Relaxed structures: F-43m ZnSe(110) on F-43m HoNiSb(110)

4 cells of ZnSe(110) on 3 of HoNiSb(110), with [1-10] along [1-1-2]; the film is strained by −3.8% and −3.8% in the plane and +3.0% along its normal. The learned potential PET-MAD placed the film on the substrate, for up to three pairs of terminations. DFT then relaxed up to 6 Å on each side of the interface, with the rest of the substrate held and the rest of the film rigid, and the same atoms of each slab alone.

The interface (30 Ho, 30 Ni, 30 Sb, 40 Se and 40 Zn atoms), relaxed in r2SCAN+rVV10:
170
Lattice="4.4356 6.2729 0 -8.8712 6.2729 0 0 0 56" pbc="T T F"
Sb -6.654 6.335 7.42
Sb -2.218 6.335 7.42
Sb 2.218 6.336 7.42
Ho -2.221 3.187 7.477
Ho 2.215 3.186 7.477
Ho -2.221 9.46 7.477
Ni -0.004 1.501 7.672
Ni -4.439 7.774 7.672
Ni -0.004 7.774 7.672
Sb -4.438 3.149 9.716
Sb -0.002 3.149 9.716
Ni -2.218 4.68 9.734
Ni 2.217 4.68 9.734
Ho -4.435 6.272 9.74
Ho 0 6.272 9.74
Ho 4.436 6.272 9.74
Sb -4.438 9.422 9.716
Ni -2.218 10.953 9.734
Ni 0 1.568 11.975
Ho -2.218 3.136 11.975
Ho 2.218 3.136 11.975
Sb -6.653 6.273 11.975
Sb -2.218 6.273 11.975
Sb 2.218 6.273 11.975
Ni -4.436 7.841 11.975
Ni 0 7.841 11.975
Ho -2.218 9.409 11.975
Ho 0 0 14.193
Sb -4.436 3.136 14.193
Sb 0 3.136 14.193
Ni -6.653 4.705 14.193
Ni -2.218 4.705 14.193
Ni 2.218 4.705 14.193
Ho -4.436 6.273 14.193
Ho 0 6.273 14.193
Sb -4.436 9.409 14.193
Ni 0 1.568 16.411
Ho -2.218 3.136 16.411
Ho 2.218 3.137 16.411
Sb -6.653 6.273 16.411
Sb -2.218 6.273 16.411
Sb 2.218 6.273 16.411
Ni -4.436 7.841 16.411
Ni 0 7.841 16.411
Ho -2.218 9.409 16.411
Ho 0 0 18.628
Sb -4.436 3.136 18.628
Sb 0 3.136 18.628
Ni -6.653 4.705 18.628
Ni -2.218 4.705 18.628
Ni 2.218 4.705 18.628
Ho -4.436 6.273 18.628
Ho 0 6.273 18.628
Sb -4.436 9.409 18.628
Ni 0 1.568 20.846
Ho -2.218 3.136 20.846
Ho 2.218 3.137 20.846
Sb -6.653 6.273 20.846
Sb -2.218 6.273 20.846
Sb 2.218 6.273 20.846
Ni -4.436 7.841 20.846
Ni 0 7.841 20.846
Ho -2.218 9.409 20.846
Sb -4.429 3.138 23.046
Sb -0.01 3.135 23.035
Ni -2.22 4.713 23.047
Ni 2.215 4.714 23.03
Sb -4.433 9.413 23.043
Ho -0.003 0.004 23.074
Ni -6.644 4.716 23.053
Ho -4.43 6.28 23.103
Ho -0.001 6.277 23.091
Ho -2.228 3.119 25.244
Ho -6.66 9.374 25.186
Ho -2.215 9.365 25.222
Ni 0.009 1.548 25.295
Sb -6.678 6.25 25.329
Sb -2.202 6.281 25.342
Sb 2.237 6.281 25.319
Ni 0.006 7.815 25.327
Ni -4.456 7.83 25.356
Sb 0.073 3.294 27.307
Ni -2.285 4.748 27.34
Ni 2.313 4.743 27.344
Sb -4.485 9.638 27.347
Sb -4.446 3.222 27.419
Ni -2.287 10.867 27.382
Ho -0.036 0.22 27.74
Ho -4.493 6.34 27.687
Ho 0.073 6.335 27.788
Se -6.67 5.749 29.508
Zn -1.807 9.47 29.54
Zn -2.404 5.345 29.569
Zn 2.438 5.376 29.699
Se -3.971 8.259 29.715
Se -2.224 1.627 29.82
Zn -0.069 2.719 29.898
Se 0.054 5.118 30.36
Se 1.293 2.01 31.833
Zn -7.557 5.889 31.847
Se -1.013 8.462 31.794
Zn -5.226 8.881 31.785
Zn -3.071 2.638 31.892
Se 3.535 5.002 31.861
Se -3.265 5.087 31.874
Zn -1.098 6.091 32.248
Zn 0.259 2.737 33.919
Se -6.518 5.169 33.932
Zn 2.497 5.837 33.904
Se -4.253 8.255 33.937
Zn -1.982 9.054 33.948
Se -2.017 1.965 33.959
Se 0.196 5.146 34.031
Zn -4.237 5.87 33.981
Se 1.28 1.997 36.01
Zn -3.098 2.741 36.011
Se -3.155 5.134 36.01
Se 3.498 5.134 36.01
Zn -7.534 5.878 36.011
Zn -0.881 5.878 36.011
Se -0.937 8.27 36.01
Zn -5.316 9.014 36.011
Se -2.046 1.998 38.067
Zn 0.228 2.741 38.067
Se -6.482 5.134 38.067
Se 0.171 5.134 38.067
Zn -4.207 5.878 38.067
Zn 2.446 5.878 38.067
Se -4.264 8.27 38.067
Zn -1.99 9.014 38.067
Se 1.28 1.997 40.123
Zn -3.098 2.741 40.123
Se -3.155 5.134 40.123
Se 3.498 5.134 40.123
Zn -7.534 5.878 40.123
Zn -0.881 5.878 40.123
Se -0.937 8.27 40.123
Zn -5.316 9.014 40.123
Se -2.046 1.998 42.18
Zn 0.228 2.741 42.18
Se -6.482 5.134 42.18
Se 0.171 5.134 42.18
Zn -4.207 5.878 42.18
Zn 2.446 5.878 42.18
Se -4.264 8.27 42.18
Zn -1.99 9.014 42.18
Zn -3.113 2.756 44.197
Zn -7.549 5.892 44.197
Zn -0.895 5.892 44.197
Zn -5.331 9.029 44.197
Se 1.26 2.015 44.261
Se -3.176 5.152 44.261
Se 3.478 5.152 44.261
Se -0.958 8.288 44.261
Se -2.042 1.996 46.237
Se -6.478 5.133 46.237
Se 0.176 5.133 46.237
Se -4.26 8.269 46.237
Zn 0.249 2.73 46.392
Zn -4.187 5.866 46.392
Zn 2.466 5.866 46.392
Zn -1.969 9.003 46.392
Zn -3.439 2.983 47.867
Zn -7.875 6.119 47.867
Zn -1.222 6.119 47.867
Zn -5.657 9.255 47.867
Se 1.157 2.086 48.546
Se -3.279 5.223 48.546
Se 3.375 5.223 48.546
Se -1.061 8.359 48.546

The strained slab of F-43m ZnSe(110) alone (40 Se and 40 Zn atoms), relaxed in r2SCAN+rVV10:
80
Lattice="4.4356 6.2729 0 -8.8712 6.2729 0 0 0 32" pbc="T T F"
Se -2.175 2.088 6.548
Se -6.614 5.223 6.546
Se 0.04 5.226 6.546
Se -4.396 8.36 6.546
Zn -0.121 2.987 7.225
Zn -4.559 6.121 7.225
Zn 2.096 6.122 7.226
Zn -2.341 9.259 7.225
Zn -3.087 2.726 8.7
Zn -7.521 5.863 8.7
Zn -0.868 5.863 8.701
Zn -5.303 8.999 8.702
Se 1.277 1.994 8.857
Se -3.16 5.129 8.856
Se 3.495 5.13 8.856
Se -0.942 8.267 8.856
Se -2.079 2.013 10.835
Se -6.514 5.147 10.835
Se 0.14 5.148 10.837
Se -4.295 8.283 10.837
Zn 0.204 2.751 10.897
Zn -4.232 5.887 10.898
Zn 2.422 5.887 10.897
Zn -2.014 9.023 10.897
Se 1.271 1.994 12.919
Zn -3.108 2.738 12.919
Se -3.165 5.13 12.919
Se 3.489 5.13 12.919
Zn -7.544 5.874 12.919
Zn -0.89 5.874 12.919
Se -0.947 8.267 12.919
Zn -5.326 9.011 12.919
Se -2.056 1.994 14.975
Zn 0.219 2.738 14.975
Se -6.492 5.13 14.975
Se 0.162 5.13 14.975
Zn -4.217 5.874 14.975
Zn 2.437 5.874 14.975
Se -4.274 8.267 14.975
Zn -1.999 9.011 14.975
Se 1.271 1.994 17.032
Zn -3.108 2.738 17.032
Se -3.165 5.13 17.032
Se 3.489 5.13 17.032
Zn -7.544 5.874 17.032
Zn -0.89 5.874 17.032
Se -0.947 8.267 17.032
Zn -5.326 9.011 17.032
Se -2.056 1.994 19.088
Zn 0.219 2.738 19.088
Se -6.492 5.13 19.088
Se 0.162 5.13 19.088
Zn -4.217 5.874 19.088
Zn 2.437 5.874 19.088
Se -4.274 8.267 19.088
Zn -1.999 9.011 19.088
Zn -3.123 2.752 21.105
Zn -7.558 5.888 21.105
Zn -0.905 5.888 21.105
Zn -5.341 9.025 21.105
Se 1.25 2.011 21.169
Se -3.185 5.148 21.169
Se 3.468 5.148 21.169
Se -0.968 8.284 21.169
Se -2.052 1.993 23.145
Se -6.487 5.129 23.145
Se 0.166 5.129 23.145
Se -4.27 8.265 23.145
Zn 0.239 2.726 23.3
Zn -4.197 5.862 23.3
Zn 2.457 5.862 23.3
Zn -1.979 8.999 23.3
Zn -3.449 2.979 24.775
Zn -7.885 6.115 24.775
Zn -1.231 6.115 24.775
Zn -5.667 9.252 24.775
Se 1.147 2.082 25.454
Se -3.288 5.219 25.454
Se 3.365 5.219 25.454
Se -1.071 8.355 25.454
